Relaxed surfaces of YNiGa (Pnma)

Miller indices refer to the conventional cell with roughly a = 6.9 Å, b = 4.3 Å, c = 7.3 Å. A slab's termination, or an adsorbate's site, needn't be the most stable one. Unless it was free, the lattice is the bulk crystal's, which may come from another functional.

A (101) slab with N added as an adsorbate (Ga16NNi16Y16), relaxed in RPBE with the first 24 atoms held:
49
Lattice="8.6889 0 0 0 10.1773 0 0 0 23.6037" pbc="T T F"
Y 3.258 1.821 6.541
Y 7.603 1.821 6.541
Y 1.086 7.002 6.618
Y 5.431 7.002 6.618
Ga 3.258 4.898 6.657
Ga 7.603 4.898 6.657
Ni 1.086 10.049 7.089
Ni 5.431 10.049 7.089
Ni 1.086 3.95 7.334
Ni 5.431 3.95 7.334
Ga 3.258 9.052 7.355
Ga 7.603 9.052 7.355
Ni 3.258 6.801 8.493
Ni 7.603 6.801 8.493
Ga 1.086 1.77 8.591
Ga 5.431 1.77 8.591
Ni 3.258 0.777 9.386
Ni 7.603 0.777 9.386
Ga 1.086 5.817 9.373
Ga 5.431 5.817 9.373
Y 3.258 3.718 9.496
Y 7.603 3.718 9.496
Y 1.086 8.924 9.617
Y 5.431 8.924 9.617
Y 7.603 6.603 11.498
Y 1.066 1.674 11.593
Y 5.45 1.674 11.593
Y 3.258 6.647 11.558
Ni 1.067 4.56 11.65
Ni 5.449 4.56 11.65
Ga 7.603 9.715 11.72
Ga 3.258 9.792 11.831
Ga 7.603 3.639 12.521
Ga 3.258 3.689 12.479
Ni 1.063 8.668 12.581
Ni 5.453 8.668 12.581
Ni 7.603 1.353 13.663
Ga 1.122 6.45 13.77
Ga 5.395 6.45 13.77
Ni 3.258 1.561 13.854
Ni 7.603 5.544 14.081
Ni 3.258 5.452 14.22
Ga 1.107 0.417 14.335
Ga 5.41 0.417 14.335
Y 3.258 8.476 14.522
Y 7.603 8.499 14.474
N 3.258 3.457 14.627
Y 1.051 3.516 14.656
Y 5.466 3.516 14.656

A (101) slab with N added as an adsorbate (Ga16NNi16Y16), relaxed in RPBE with the first 24 atoms held:
49
Lattice="8.6889 0 0 0 10.1773 0 0 0 23.6037" pbc="T T F"
Y 3.258 1.821 6.541
Y 7.603 1.821 6.541
Y 1.086 7.002 6.618
Y 5.431 7.002 6.618
Ga 3.258 4.898 6.657
Ga 7.603 4.898 6.657
Ni 1.086 10.049 7.089
Ni 5.431 10.049 7.089
Ni 1.086 3.95 7.334
Ni 5.431 3.95 7.334
Ga 3.258 9.052 7.355
Ga 7.603 9.052 7.355
Ni 3.258 6.801 8.493
Ni 7.603 6.801 8.493
Ga 1.086 1.77 8.591
Ga 5.431 1.77 8.591
Ni 3.258 0.777 9.386
Ni 7.603 0.777 9.386
Ga 1.086 5.817 9.373
Ga 5.431 5.817 9.373
Y 3.258 3.718 9.496
Y 7.603 3.718 9.496
Y 1.086 8.924 9.617
Y 5.431 8.924 9.617
Y 3.208 6.648 11.507
Y 7.654 6.648 11.507
Y 1.086 1.64 11.602
Y 5.431 1.652 11.597
Ni 1.086 4.514 11.627
Ni 5.431 4.655 11.757
Ga 3.253 9.728 11.763
Ga 7.608 9.728 11.763
Ga 3.272 3.61 12.509
Ga 7.59 3.61 12.509
Ni 1.086 8.763 12.602
Ni 5.431 8.818 12.572
Ga 5.431 6.551 13.677
Ni 3.266 1.413 13.756
Ni 7.595 1.413 13.756
Ga 1.086 6.554 13.935
Ni 3.27 5.535 13.985
Ni 7.591 5.535 13.985
Ga 5.431 0.531 14.447
Ga 1.086 0.514 14.475
Y 1.086 3.575 14.509
Y 5.431 3.611 14.55
Y 3.265 8.571 14.633
Y 7.596 8.571 14.633
N 1.086 8.687 14.817
